Tl5AgSe3 (P-62m)

This crystal was built from Rb5AgSe3 (P-62m; itself a randomly generated crystal) by replacing Rb by Tl.

Method
PBE: plane-wave DFT (VASP), gave the structure
PET-OMat-S: machine-learned potential, relaxed for itself

Computing times, on virtual CPUs of a shared server
Method | k-points | One run
PBE (VASP) | 3×3×5 | 1.9 min on 1 CPU
r2SCAN (VASP) | 3×3×5 | 4.9 min on 2 CPUs
PET-OMat-S | n/a | under 1 s on 1 CPU
One run is the wall time to compute the 9-atom cell from scratch, at fixed geometry with those k-points, plus any analysis of its bands, orbitals and charges, which differs between methods.

A machine-learned potential finds that this structure, once disturbed, distorts and gains at least 76 meV per atom.

Structure
{"space_group": "P-62m (No. 189)", "abc_angstrom": [8.839, 8.839, 4.365], "angles": [90, 90, 120], "sites": [["Se", "3f", 0, 0.2917, 0], ["Tl", "3g", 0, 0.7116, 0.5], ["Tl", "2c", 0.3333, 0.6667, 0], ["Ag", "1a", 0, 0, 0]]}

Properties
Property | Method and value
Formation energy (eV/atom) | PBE gives −0.220, PET-OMat-S gives −0.241
Volume per atom (Å³) | PBE gives 32.82, PET-OMat-S gives 32.66

It has no band gap in PBE.

Stability
At 0 K, PET-OMat-S finds it unstable against strain.